Relaxed structures from a DFT study of an O vacancy near the interface of HfO2/SiO2 on Si(001)

They can include metastable forms and reference structures, such as a clean host or a free molecule. Learned potentials proposed many of the starting structures, and made any amorphous part.

A reaction's end (FH5Hf33O129Si122), relaxed in r2SCAN:
290
Lattice="10.8885 0 0 0 10.8885 0 1.0762 -0.3654 37.9438" pbc="T T T"
O 2.882 2.746 0.127
O 8.347 8.127 0.18
Si 9.489 9.285 0.242
Si 4.061 3.873 0.266
Si 1.619 1.751 0.406
Si 2.035 7.066 0.359
Si 4.136 9.403 0.4
Si 7.228 6.987 0.481
Si 7.541 1.815 0.55
Si 9.215 3.597 0.586
Si 0.275 8.169 1.524
Si 2.86 0.07 1.597
Si 5.707 2.802 1.635
Si 8.519 0.04 1.697
Si 3.064 5.483 1.704
Si 5.666 8.216 1.73
Si 0.134 2.787 1.842
Si 8.342 5.404 1.78
Si 4.306 1.398 2.959
Si 9.819 6.815 2.981
Si 1.565 9.55 2.984
Si 7.07 9.595 3.032
Si 6.962 4.123 3.143
Si 1.597 4.18 3.057
Si 4.379 6.823 3.117
Si 9.818 1.314 3.18
Si 5.666 0.051 4.37
Si 8.385 2.728 4.427
Si 2.967 2.761 4.363
Si 0.252 5.515 4.427
Si 2.949 8.21 4.374
Si 8.442 8.19 4.355
Si 0.295 -0.03 4.48
Si 5.686 5.487 4.523
Si 1.646 1.394 5.777
Si 7.018 1.387 5.772
Si 4.29 4.103 5.792
Si 9.771 4.114 5.762
Si 1.607 6.869 5.774
Si 7.101 6.86 5.794
Si 9.775 9.52 5.785
Si 4.324 9.565 5.752
Si 8.402 0.021 7.101
Si 0.254 2.752 7.12
Si 5.676 2.754 7.133
Si 2.95 5.495 7.126
Si 5.7 8.211 7.127
Si 2.993 0.042 7.152
Si 8.442 5.48 7.156
Si 0.25 8.186 7.159
Si 4.355 1.401 8.522
Si 9.758 1.385 8.465
Si 1.605 4.135 8.484
Si 7.038 4.12 8.484
Si 4.33 6.836 8.489
Si 9.802 6.83 8.541
Si 1.615 9.554 8.5
Si 7.071 9.565 8.489
Si 11.1 0.009 9.827
Si 8.393 2.748 9.829
Si 2.994 2.809 9.836
Si 5.736 0.034 9.858
Si 5.686 5.477 9.859
Si 11.168 5.47 9.896
Si 2.993 8.204 9.868
Si 8.415 8.203 9.868
Si 1.602 1.408 11.082
Si 7.066 1.396 11.244
Si 9.736 4.112 11.185
Si 7.027 6.855 11.216
Si 4.401 9.555 11.213
Si 4.348 4.14 11.273
Si 1.659 6.836 11.259
Si 9.755 9.558 11.261
Si 3.006 0.105 12.409
Si 11.112 2.699 12.444
Si 8.37 5.484 12.549
Si 8.388 0.034 12.649
Si 5.701 2.736 12.619
Si 11.146 8.184 12.591
Si 3.073 5.56 12.679
Si 5.736 8.207 12.661
Si 1.57 4.097 13.728
Si 1.738 9.592 13.751
Si 9.839 1.347 13.927
Si 4.303 1.355 13.936
Si 9.737 6.826 13.936
Si 7.064 4.103 13.96
Si 7.043 9.618 14.11
Si 4.445 6.907 14.182
Si 0.602 0.177 15.139
Si 2.634 2.545 15.079
Si 10.948 5.199 15.101
Si 8.748 2.978 15.175
H 6.912 7.256 15.343
Si 3.344 8.766 15.255
Si 5.126 10.456 15.254
Si 8.275 8.002 15.381
Si 6.065 5.614 15.506
O 1.604 1.383 15.599
O 9.892 4.058 15.681
H 0.836 5.838 16.186
O 3.026 3.338 16.442
O 8.082 2.254 16.48
F 7.437 5.5 16.455
O 11.195 10.246 16.534
H 5.436 0.009 16.644
O 2.497 8.661 16.695
O 5.024 5.368 16.755
O 8.78 8.062 16.95
Si 1.258 9.349 17.518
Si 7.763 2.71 18
Si 2.511 3.372 17.976
O 6.303 3.424 17.993
O 9.987 5.91 17.973
O 0.975 3.939 18.063
Si 5.213 4.605 18.174
Si 9.72 7.491 18.17
O 11.157 8.237 18.153
O 9.113 3.494 18.494
O 2.614 1.879 18.566
Si 10.415 4.482 18.629
O 3.712 4.222 18.693
O 1.908 10.235 18.707
O 7.472 1.427 18.917
O 5.893 5.544 19.307
Si 2.01 0.743 19.527
O 8.97 7.743 19.615
O 11.394 1.257 19.887
O 6.625 10.051 19.979
Si 7.493 0.528 20.243
O 10.661 4.729 20.2
O 9.079 0.226 20.488
Si 6.351 5.169 20.817
O 2.878 0.575 20.875
Si 10.347 1.016 21.068
O 7.794 4.516 21.095
Si 9.171 7.985 21.213
Hf 5.968 8.784 21.315
O 5.252 4.135 21.452
O 6.351 6.648 21.51
O 7.01 1.224 21.614
O 10.347 8.94 21.576
O 3.227 5.748 21.668
Hf 9.686 4.455 21.827
O 10.002 2.408 21.905
O 4.114 8.224 21.88
O 7.832 8.562 22.046
O 9.292 6.572 22.064
O 2.81 3.137 22.174
Si 3.855 4.354 22.2
O 1.519 7.681 22.158
O 11.016 0.271 22.345
Si 2.985 7.175 22.373
O 5.364 10.269 22.57
Hf 3.109 1.026 22.786
O 11.263 4.809 23.142
Hf 0.663 9.224 23.123
Hf 7.559 6.63 23.326
O 2.555 9.946 23.288
Hf 6.545 0.853 23.513
O 4.866 1.952 23.574
O 1.559 1.805 23.742
O 6.443 5.004 23.819
O 3.811 4.591 23.857
O 8.833 4.862 23.949
Hf 10.405 1.532 23.965
O 8.377 1.975 23.993
O 3.322 7.2 24.047
O 5.855 7.613 24.033
Hf 4.413 9.19 24.123
Hf 1.813 3.822 24.174
Hf 10.405 6.027 24.732
O 11.435 7.823 24.663
O 10.608 10.594 24.737
O 8.706 7.448 24.781
O 6.194 10.15 24.881
Hf 7.475 3.602 25.008
Hf 5.015 5.921 24.982
O 3.688 0.332 25.052
O 10.969 3.071 25.261
O 6.551 1.672 25.532
O 1.354 5.476 25.465
Hf 4.514 2.197 25.71
O 2.688 3.006 25.901
O 5.562 4.009 25.932
Hf 2.132 7.313 26.008
O 3.693 8.768 26.027
O 6.675 6.273 26.321
O 3.736 6.02 26.507
O 8.578 9.767 26.515
O 9.764 5.993 26.606
Hf 6.795 -0.243 26.744
Hf 8.275 7.585 26.776
Hf 10.497 10.413 26.79
O 1.43 0.771 26.85
O 7.972 3.755 26.9
O 1.26 9.117 26.865
Hf 2.997 10.472 26.899
O 9.9 1.447 27.03
Hf 0.918 2.712 27.159
O 4.666 0.893 27.345
O 6.469 8.82 27.549
Hf 6.488 4.916 27.89
O 9.954 7.948 28.01
O 1.921 6.9 28.068
O 7.241 1.134 28.179
O 10.366 3.912 28.198
O 2.218 3.793 28.319
Hf 8.853 2.493 28.371
O 4.883 3.673 28.46
Hf 3.36 5.472 28.493
O 8.003 6.174 28.545
Hf 9.935 5.855 28.745
O 5.205 6.393 28.845
O 2.754 9.717 28.861
O 10.599 10.332 28.875
Hf 11.705 8.512 28.972
Hf 5.577 1.878 29.199
O 0.908 1.868 29.347
O 7.282 3.472 29.399
Hf 5.75 8.333 29.384
O 5.388 10.489 29.656
O 3.708 1.507 29.894
O 11.047 6.94 30.108
Hf 2.341 2.973 30.199
O 9.258 1.879 30.266
O 2.887 5.115 30.38
O 7.367 8.215 30.364
Hf 3.583 10.363 30.516
Hf 10.883 0.492 30.582
O 9.525 4.664 30.737
O 4.389 8.474 30.884
O 0.914 9.363 30.88
O 5.839 2.499 31.232
Hf 7.914 3.246 31.388
O 1.929 0.86 31.605
O 1.043 3.688 31.655
Si 7.699 8.411 31.933
Si 10.565 4.506 31.956
O 3.494 3.384 32.067
O 7.063 4.93 32.073
Hf 11.154 7.869 32.132
O 9.161 7.851 32.195
O 9.869 0.096 32.275
O 2.385 7.212 32.254
O 7.449 9.958 32.311
Si 4.821 2.599 32.508
Hf 2.503 5.186 32.46
O 7.798 1.713 32.627
O 11.225 5.817 32.617
O 3.196 9.839 32.695
O 6.492 7.593 32.751
Si 8.397 0.252 32.92
O 4.247 1.118 32.883
O 4.717 5.946 32.945
Si 2.734 0.477 32.992
Hf 4.047 7.955 32.951
O 9.751 3.596 33.063
Si 6.368 5.941 33.09
O 5.438 3.314 33.838
O 11.194 8.723 33.921
O 1.919 0.782 34.317
O 2.428 5.207 34.422
O 8.255 0.072 34.544
O 7.183 5.843 34.502
Si 9.977 3.446 34.723
O 3.407 7.628 34.81
O 11.504 2.889 35.064
O 9.255 7.476 35.234
O 3.484 2.549 35.323
O 8.783 2.519 35.254
O 9.635 4.921 35.276
Si 1.954 1.965 35.438
Si 5.112 2.804 35.369
Si 2.437 6.464 35.438
Si 10.753 8.147 35.354
O 6.195 1.576 35.524
Si 8.483 6.069 35.466
Si 7.809 1.249 35.557
O 11.818 6.989 35.732
O 5.446 3.821 36.602
O 10.813 9.24 36.588
O 1.87 1.283 36.907
O 2.877 5.904 36.902
O 7.869 6.009 36.97
O 8.165 0.791 37.056
H 5.864 9.609 37.135
H 10.78 3.658 37.204
O 4.132 7.901 37.865

A reaction's end (FH5Hf33O129Si122), relaxed in HSE06:
290
Lattice="10.8885 0 0 0 10.8885 0 1.0762 -0.3654 37.9438" pbc="T T T"
O 2.855 2.726 0.158
O 8.318 8.115 0.211
Si 4.034 3.847 0.291
Si 9.464 9.264 0.265
Si 1.597 1.728 0.424
Si 2.005 7.053 0.375
Si 4.101 9.393 0.425
Si 7.2 6.975 0.497
Si 7.508 1.797 0.58
Si 9.174 3.573 0.62
Si 0.241 8.147 1.545
Si 2.826 0.054 1.622
Si 8.484 0.016 1.714
Si 5.672 2.78 1.661
Si 3.028 5.463 1.715
Si 5.631 8.196 1.742
Si 8.304 5.387 1.798
Si 0.101 2.762 1.853
Si 4.268 1.38 2.98
Si 9.78 6.795 2.995
Si 1.525 9.533 2.999
Si 7.03 9.574 3.044
Si 1.558 4.161 3.064
Si 4.34 6.805 3.125
Si 9.781 1.295 3.191
Si 6.923 4.109 3.159
Si 5.626 0.028 4.379
Si 2.923 2.743 4.372
Si 8.347 2.709 4.432
Si 0.21 5.491 4.433
Si 2.909 8.192 4.379
Si 8.398 8.166 4.364
Si 5.643 5.473 4.532
Si 0.253 10.839 4.491
Si 1.601 1.378 5.785
Si 6.976 1.368 5.771
Si 4.246 4.087 5.792
Si 9.731 4.093 5.767
Si 7.053 6.842 5.806
Si 1.562 6.85 5.771
Si 4.279 9.547 5.758
Si 9.727 9.5 5.784
Si 8.355 0.001 7.097
Si 0.208 2.733 7.128
Si 5.63 2.735 7.123
Si 2.905 5.478 7.118
Si 5.651 8.199 7.135
Si 11.086 8.165 7.149
Si 2.945 0.024 7.154
Si 8.393 5.452 7.156
Si 4.307 1.391 8.514
Si 9.707 1.359 8.463
Si 1.563 4.124 8.478
Si 6.993 4.083 8.482
Si 4.276 6.816 8.483
Si 9.743 6.815 8.527
Si 1.556 9.535 8.487
Si 7.019 9.564 8.493
Si 11.043 -0.019 9.821
Si 8.334 2.699 9.835
Si 2.951 2.797 9.829
Si 5.639 5.45 9.834
Si 2.925 8.186 9.849
Si 5.688 0.046 9.86
Si 11.111 5.457 9.87
Si 8.358 8.189 9.855
Si 1.552 1.388 11.056
Si 9.691 4.083 11.143
Si 1.575 6.832 11.24
Si 6.972 6.829 11.185
Si 4.335 9.55 11.165
Si 7.015 1.371 11.299
Si 4.322 4.119 11.261
Si 9.688 9.537 11.259
Si 2.958 0.096 12.38
Si 11.048 2.667 12.406
Si 8.343 5.46 12.491
Si 3.001 5.54 12.606
Si 5.648 8.19 12.588
Si 11.062 8.17 12.598
Si 8.305 -0.056 12.696
Si 5.684 2.771 12.673
Si 1.541 4.063 13.658
Si 1.645 9.621 13.719
Si 4.271 1.328 13.909
Si 9.749 1.343 13.893
Si 9.635 6.796 13.927
Si 7.043 4.212 14.007
Si 4.297 6.939 14.073
Si 6.955 9.439 14.138
Si 2.607 2.532 15.03
Si 10.94 5.188 15.011
Si 0.531 0.221 15.111
Si 8.727 3.005 15.161
Si 3.246 8.787 15.198
Si 5.069 10.406 15.212
Si 6.08 5.99 15.31
Si 7.963 7.641 15.422
O 1.547 1.413 15.572
O 9.948 4.012 15.628
H 0.809 5.838 16.107
O 3.041 3.352 16.364
O 8.14 2.261 16.49
O 11.138 10.288 16.506
H 5.364 -0.057 16.611
O 5.366 5.554 16.735
O 2.428 8.681 16.658
F 7.95 5.185 16.897
O 8.659 7.883 16.95
H 8.801 5.445 17.278
Si 1.21 9.4 17.475
Si 2.617 3.43 17.918
Si 7.843 2.724 18.006
O 6.383 3.439 18.019
O 9.99 5.886 17.998
O 1.088 4.017 18.08
Si 5.375 4.697 18.097
O 11.096 8.281 18.102
Si 9.685 7.51 18.161
O 9.238 3.456 18.516
O 3.84 4.32 18.525
O 2.688 1.954 18.562
O 1.877 10.304 18.644
Si 10.526 4.458 18.68
O 7.537 1.448 18.927
O 5.987 5.584 19.308
Si 2.046 0.8 19.482
O 8.993 7.742 19.63
O 11.445 1.329 19.878
O 6.69 10.06 19.972
Si 7.556 0.533 20.239
O 10.73 4.753 20.233
O 9.146 0.243 20.474
O 2.913 0.596 20.825
Si 6.391 5.184 20.82
Si 10.403 1.044 21.055
O 7.828 4.527 21.109
Si 9.196 7.989 21.229
Hf 6.005 8.791 21.296
O 5.276 4.164 21.439
O 6.383 6.656 21.525
O 7.073 1.212 21.615
O 10.365 8.942 21.604
O 3.25 5.767 21.673
Hf 9.714 4.468 21.848
O 10.041 2.42 21.907
O 4.16 8.232 21.877
O 9.317 6.577 22.072
O 1.566 7.715 22.148
O 7.857 8.561 22.05
O 2.848 3.159 22.16
Si 3.885 4.376 22.196
O 11.077 0.289 22.322
Si 3.024 7.197 22.374
O 5.425 10.257 22.568
Hf 3.125 1.046 22.74
Hf 0.708 9.243 23.122
O 11.283 4.817 23.158
Hf 7.579 6.642 23.339
O 2.605 9.972 23.269
Hf 6.581 0.855 23.506
O 4.88 1.927 23.555
O 1.595 1.83 23.723
O 6.474 5.013 23.834
O 3.842 4.601 23.851
O 8.861 4.872 23.95
Hf 10.446 1.549 23.951
O 8.412 1.987 24
O 3.354 7.219 24.045
O 5.883 7.614 24.057
Hf 4.449 9.207 24.129
Hf 1.846 3.838 24.184
Hf 10.43 6.044 24.737
O 11.471 7.837 24.658
O 10.647 10.616 24.728
O 8.735 7.448 24.791
O 6.227 10.166 24.885
Hf 7.5 3.609 25.021
Hf 5.043 5.921 24.996
O 3.716 0.327 25.075
O 11.008 3.066 25.26
O 6.571 1.687 25.511
O 1.378 5.49 25.463
Hf 4.533 2.187 25.693
O 2.715 3.013 25.897
O 5.583 4.009 25.937
Hf 2.162 7.323 26.015
O 3.712 8.779 26.028
O 6.701 6.274 26.333
O 3.757 6.031 26.512
O 8.615 9.773 26.519
O 9.791 6.003 26.612
Hf 6.834 -0.237 26.747
Hf 8.305 7.586 26.789
Hf 10.534 10.434 26.789
O 1.462 0.778 26.859
O 7.986 3.759 26.914
O 1.285 9.126 26.875
Hf 3.025 10.475 26.916
O 9.933 1.46 27.044
Hf 0.941 2.715 27.167
O 4.693 0.914 27.346
O 6.509 8.837 27.562
Hf 6.513 4.925 27.903
O 9.977 7.938 28.025
O 1.948 6.909 28.07
O 7.26 1.148 28.175
O 10.387 3.917 28.204
O 2.242 3.792 28.324
Hf 8.875 2.501 28.382
O 4.91 3.697 28.483
Hf 3.384 5.474 28.5
O 8.028 6.179 28.55
Hf 9.96 5.861 28.752
O 5.221 6.41 28.848
O 2.777 9.722 28.879
O 10.626 10.333 28.867
Hf 0.836 8.515 28.978
Hf 5.595 1.888 29.202
O 0.924 1.873 29.36
O 7.301 3.469 29.411
Hf 5.77 8.348 29.393
O 5.405 10.498 29.651
O 3.73 1.517 29.9
O 11.07 6.939 30.113
Hf 2.356 2.979 30.208
O 9.268 1.871 30.268
O 2.894 5.112 30.381
O 7.38 8.228 30.378
Hf 3.61 10.377 30.529
Hf 10.894 0.488 30.584
O 9.547 4.648 30.764
O 4.421 8.496 30.902
O 0.904 9.362 30.884
O 5.857 2.494 31.247
Hf 7.93 3.244 31.402
O 1.944 0.852 31.607
O 1.068 3.689 31.671
Si 7.72 8.412 31.944
Si 10.589 4.498 31.978
O 3.516 3.393 32.063
O 7.076 4.922 32.094
Hf 11.167 7.867 32.144
O 9.178 7.848 32.193
O 9.885 0.1 32.279
O 2.407 7.218 32.261
O 7.474 9.954 32.332
Si 4.832 2.598 32.515
Hf 2.524 5.192 32.465
O 7.824 1.71 32.635
O 11.25 5.816 32.618
O 3.21 9.844 32.702
O 6.517 7.591 32.76
Si 8.419 0.252 32.933
O 4.248 1.119 32.877
Si 2.739 0.476 32.997
O 4.739 5.959 32.953
Hf 4.064 7.96 32.965
O 9.784 3.596 33.093
Si 6.387 5.944 33.102
O 5.43 3.302 33.856
O 11.185 8.713 33.936
O 1.92 0.783 34.316
O 2.447 5.218 34.424
O 7.193 5.844 34.515
O 8.272 0.073 34.556
Si 9.993 3.438 34.752
O 3.425 7.63 34.82
O 11.515 2.882 35.099
O 3.489 2.521 35.341
O 8.8 2.505 35.269
O 9.632 4.907 35.305
O 9.265 7.457 35.254
Si 5.113 2.783 35.384
Si 2.453 6.468 35.444
Si 10.756 8.137 35.37
O 6.207 1.567 35.522
Si 1.958 1.946 35.457
Si 8.486 6.059 35.487
Si 7.819 1.244 35.569
O 11.835 6.993 35.733
O 5.435 3.785 36.63
O 10.801 9.215 36.614
O 1.871 1.251 36.916
O 2.874 5.905 36.909
O 7.859 6.002 36.982
O 8.151 0.793 37.073
H 10.725 3.624 37.23
H 5.821 9.6 37.157
O 4.09 7.899 37.899

A reaction's end (FH5Hf33O129Si122), relaxed in HSE06:
290
Lattice="10.8885 0 0 0 10.8885 0 1.0762 -0.3654 37.9438" pbc="T T T"
O 2.883 2.731 0.161
O 8.35 8.118 0.215
Si 4.059 3.856 0.287
Si 9.49 9.273 0.262
Si 1.623 1.735 0.426
Si 2.036 7.064 0.371
Si 4.136 9.399 0.426
Si 7.228 6.982 0.501
Si 7.536 1.806 0.577
Si 9.206 3.582 0.62
Si 0.276 8.16 1.541
Si 2.86 0.062 1.622
Si 8.517 0.027 1.712
Si 5.703 2.793 1.658
Si 3.06 5.474 1.713
Si 5.665 8.207 1.749
Si 8.338 5.396 1.8
Si 0.133 2.773 1.858
Si 4.305 1.39 2.978
Si 9.819 6.806 2.993
Si 1.562 9.54 2.999
Si 7.07 9.585 3.046
Si 1.595 4.171 3.067
Si 4.377 6.81 3.127
Si 9.816 1.301 3.192
Si 6.958 4.115 3.158
Si 5.666 0.042 4.38
Si 8.385 2.719 4.432
Si 2.964 2.754 4.372
Si 0.25 5.505 4.434
Si 2.949 8.2 4.381
Si 8.443 8.181 4.363
Si 0.294 -0.041 4.491
Si 5.683 5.478 4.535
Si 1.645 1.385 5.781
Si 7.018 1.379 5.776
Si 4.288 4.094 5.799
Si 9.771 4.105 5.764
Si 1.606 6.859 5.777
Si 7.1 6.852 5.798
Si 9.774 9.51 5.792
Si 4.323 9.556 5.755
Si 8.402 0.013 7.101
Si 0.254 2.744 7.119
Si 5.676 2.745 7.133
Si 2.949 5.487 7.128
Si 5.7 8.203 7.126
Si 2.993 0.034 7.151
Si 8.443 5.472 7.155
Si 0.251 8.177 7.16
Si 4.355 1.392 8.519
Si 9.758 1.378 8.46
Si 1.603 4.127 8.48
Si 7.038 4.114 8.478
Si 4.33 6.829 8.485
Si 9.803 6.82 8.538
Si 1.617 9.546 8.496
Si 7.072 9.556 8.485
Si 5.737 0.025 9.85
Si 11.102 0.001 9.816
Si 8.393 2.743 9.818
Si 2.994 2.802 9.828
Si 5.686 5.47 9.848
Si 0.281 5.461 9.89
Si 2.996 8.199 9.861
Si 8.416 8.194 9.859
Si 1.602 1.4 11.068
Si 7.067 1.391 11.226
Si 9.735 4.105 11.176
Si 1.662 6.83 11.247
Si 7.027 6.847 11.201
Si 4.405 9.546 11.205
Si 9.758 9.552 11.246
Si 4.348 4.134 11.26
Si 3.007 0.098 12.392
Si 11.114 2.692 12.426
Si 8.366 5.477 12.533
Si 8.392 0.033 12.625
Si 5.698 2.725 12.598
Si 5.749 8.204 12.648
Si 11.146 8.176 12.573
Si 3.079 5.558 12.664
Si 1.572 4.095 13.703
Si 1.742 9.582 13.73
Si 4.301 1.349 13.914
Si 9.842 1.339 13.905
Si 7.06 4.089 13.938
Si 9.729 6.825 13.913
Si 7.057 9.618 14.084
Si 4.454 6.908 14.165
Si 0.607 0.169 15.113
Si 2.631 2.543 15.054
Si 10.94 5.194 15.067
Si 8.746 2.967 15.151
Si 3.354 8.768 15.23
Si 5.135 10.45 15.219
H 6.916 7.292 15.326
Si 8.275 8.005 15.364
Si 6.037 5.586 15.479
O 1.601 1.381 15.555
O 9.884 4.053 15.637
H 0.819 5.825 16.161
O 3.007 3.329 16.421
F 7.409 5.53 16.41
O 8.091 2.248 16.463
O 11.216 10.248 16.513
H 5.445 -0.005 16.61
O 5.01 5.334 16.733
O 2.518 8.673 16.675
O 8.798 8.069 16.929
Si 1.276 9.352 17.496
Si 7.775 2.708 17.98
Si 2.502 3.367 17.956
O 6.317 3.422 17.971
O 9.995 5.92 17.966
O 0.978 3.954 18.055
Si 9.735 7.503 18.15
O 11.176 8.237 18.122
Si 5.213 4.586 18.156
O 2.586 1.875 18.543
O 9.117 3.503 18.465
Si 10.417 4.491 18.617
O 3.715 4.196 18.672
O 1.915 10.231 18.694
O 7.486 1.436 18.91
O 5.882 5.526 19.293
Si 2.002 0.74 19.511
O 8.997 7.764 19.599
O 11.384 1.235 19.879
O 6.617 10.064 19.964
Si 7.488 0.534 20.234
O 10.644 4.721 20.189
O 9.069 0.228 20.491
Si 6.337 5.171 20.808
O 2.873 0.593 20.857
Si 10.34 1.014 21.064
O 7.777 4.523 21.099
Si 9.17 7.984 21.201
Hf 5.96 8.788 21.292
O 5.236 4.149 21.452
O 6.334 6.651 21.492
O 7 1.226 21.602
O 10.332 8.935 21.606
O 3.217 5.764 21.675
Hf 9.674 4.458 21.819
O 9.999 2.407 21.896
O 4.115 8.234 21.88
O 9.28 6.569 22.044
O 7.821 8.549 22.018
O 2.804 3.157 22.179
Si 3.846 4.372 22.203
O 1.524 7.703 22.158
O 11.009 0.275 22.342
Si 2.985 7.192 22.376
O 5.386 10.256 22.569
Hf 3.091 1.041 22.768
O 11.241 4.806 23.144
Hf 0.665 9.236 23.129
Hf 7.548 6.634 23.311
O 2.562 9.963 23.28
Hf 6.54 0.859 23.502
O 4.848 1.938 23.564
O 1.548 1.822 23.726
O 6.437 5.014 23.827
O 3.804 4.604 23.857
O 8.821 4.871 23.94
Hf 10.402 1.546 23.954
O 8.37 1.986 23.99
O 3.321 7.216 24.047
O 5.851 7.613 24.036
Hf 4.415 9.2 24.123
Hf 1.805 3.834 24.177
Hf 10.393 6.036 24.725
O 11.429 7.834 24.664
O 10.61 10.617 24.739
O 8.695 7.441 24.772
O 6.19 10.166 24.884
Hf 7.466 3.612 25.013
Hf 5.013 5.925 24.991
O 3.68 0.335 25.067
O 10.971 3.069 25.262
O 6.539 1.687 25.512
O 1.344 5.49 25.452
Hf 4.504 2.194 25.698
O 2.68 3.011 25.894
O 5.553 4.014 25.934
Hf 2.127 7.32 26.01
O 3.681 8.778 26.023
O 6.668 6.278 26.33
O 3.725 6.031 26.509
O 8.582 9.772 26.514
O 9.757 6.003 26.602
Hf 6.801 -0.235 26.742
Hf 8.276 7.586 26.774
Hf 10.502 10.43 26.792
O 1.432 0.777 26.864
O 7.957 3.759 26.907
O 1.258 9.126 26.873
Hf 2.995 10.475 26.91
O 9.905 1.459 27.046
Hf 0.914 2.715 27.164
O 4.665 0.909 27.343
O 6.48 8.836 27.559
Hf 6.486 4.926 27.898
O 9.953 7.941 28.013
O 1.915 6.904 28.066
O 7.233 1.149 28.172
O 10.36 3.921 28.201
O 2.218 3.794 28.323
Hf 8.847 2.504 28.377
O 4.886 3.692 28.479
Hf 3.357 5.477 28.495
O 8.003 6.182 28.545
Hf 9.935 5.867 28.742
O 5.196 6.41 28.846
O 2.754 9.719 28.872
O 10.601 10.332 28.873
Hf 11.701 8.517 28.974
Hf 5.573 1.886 29.202
O 0.905 1.876 29.365
O 7.279 3.474 29.41
Hf 5.754 8.347 29.392
O 5.382 10.496 29.65
O 3.709 1.515 29.902
O 11.042 6.946 30.109
Hf 2.341 2.981 30.206
O 9.246 1.873 30.264
O 2.877 5.114 30.38
O 7.364 8.234 30.38
Hf 3.585 10.373 30.525
Hf 10.876 0.492 30.583
O 9.532 4.646 30.768
O 4.403 8.494 30.899
O 0.897 9.364 30.881
O 5.844 2.493 31.245
Hf 7.914 3.246 31.398
O 1.929 0.853 31.612
O 1.058 3.691 31.673
Si 7.708 8.421 31.944
Si 10.577 4.499 31.979
O 3.507 3.397 32.064
O 7.069 4.926 32.1
Hf 11.156 7.869 32.139
O 9.168 7.86 32.196
O 9.873 0.105 32.281
O 2.398 7.218 32.261
O 7.46 9.963 32.335
Si 4.821 2.6 32.516
Hf 2.513 5.194 32.465
O 7.814 1.719 32.64
O 11.239 5.819 32.615
O 3.201 9.846 32.701
O 6.509 7.597 32.763
Si 8.408 0.259 32.935
O 4.237 1.124 32.883
Si 2.73 0.478 32.999
O 4.735 5.962 32.96
Hf 4.056 7.962 32.961
O 9.783 3.597 33.101
Si 6.383 5.949 33.108
O 5.428 3.302 33.854
O 11.188 8.712 33.934
O 1.921 0.786 34.325
O 2.441 5.224 34.426
O 7.195 5.853 34.52
O 8.268 0.079 34.558
Si 9.995 3.443 34.756
O 3.421 7.639 34.819
O 11.518 2.885 35.107
O 3.493 2.529 35.347
O 8.804 2.51 35.277
O 9.635 4.912 35.31
O 9.269 7.464 35.258
Si 5.117 2.789 35.385
Si 2.454 6.475 35.445
Si 10.762 8.141 35.37
O 6.211 1.573 35.531
Si 1.963 1.951 35.462
Si 8.49 6.065 35.49
Si 7.822 1.249 35.575
O 11.837 6.997 35.742
O 5.446 3.796 36.625
O 10.814 9.225 36.61
O 1.886 1.258 36.925
O 2.89 5.916 36.908
O 7.871 6.012 36.989
O 8.164 0.797 37.077
H 10.761 3.637 37.233
H 5.861 9.606 37.161
O 4.129 7.903 37.897
